Crystal record: TiRu3P2 (Pmc21)

The starting structure is a guess, made by putting other elements into another crystal's structure, and relaxing or resizing it with learned potentials.

r2SCAN: meta-GGA DFT (our DFT code), gave the structure
HSE06: hybrid DFT (our DFT code), at the r2SCAN geometry
PBEsol: plane-wave DFT (our DFT code), relaxed for itself
PET-MAD-S 1.6: machine-learned potential, relaxed for itself

Computing times, on virtual CPUs of a shared AMD EPYC server
Method | k-points | One run
r2SCAN (our DFT code) | 9×5×5 | 81 s on 1 CPU
r2SCAN (VASP) | 9×5×5 | not given
PBEsol (our DFT code) | 9×5×5 | 62 s on 1 CPU
r2SCAN+D3(BJ) (our DFT code) | 9×5×5 | 78 s on 2 CPUs
rMS-RPBEl (VASP) | 9×5×5 | not given
HSE06 (our DFT code) | 9×5×5 | 62 s on 8 CPUs
PET-MAD-S 1.6 | n/a | under 1 s on 1 CPU
One run is the wall time to compute the 12-atom cell from scratch, at fixed geometry with those k-points, plus any analysis of its bands, orbitals and charges, which differs between methods.

The formation energy's elemental references include orthorhombic P. HSE06 tends to make a metal's bands too wide and its moments too large, so a GGA is often nearer to measurement. The density of states is a broadened average over interpolated bands, and can be 20% or more from the value at the Fermi level itself.

The crystal is orthorhombic (Pmc21). Its primitive cell in POSCAR format:
TiRu3P2
1.0
3.75 0 0
0 6.8132 0
0 0 6.2887
P Ti Ru
4 2 6
Direct
0 0.3805 0.2617
0 0.6195 0.7617
0.5 0.132 0.7122
0.5 0.868 0.2122
0 0.0867 0.0031
0 0.9133 0.5031
0 0.317 0.6261
0 0.683 0.1261
0.5 0.1934 0.3295
0.5 0.8066 0.8295
0.5 0.4043 0.9446
0.5 0.5957 0.4446

Property | r2SCAN | HSE06 | PBEsol | PET-MAD-S 1.6
Formation energy (eV/atom) | −0.834 | n/a | −0.833 | −0.830
Volume per atom (Å³) | 13.39 | n/a | 13.16 | 13.34
Bulk modulus (GPa) | n/a | n/a | 256 | 205
Density of states within 0.4 eV of E_F (states/eV per atom) | 0.39 | 0.17 | 0.48 | n/a
Shear modulus (GPa) | n/a | n/a | 97 | 72
Debye temperature from elasticity (K) | n/a | n/a | 473 | 409

It has no band gap in r2SCAN, and the states at the Fermi level are mainly Ru d and Ti d. It has none in HSE06 either.

At 0 K, PBEsol finds no imaginary vibration at the zone centre.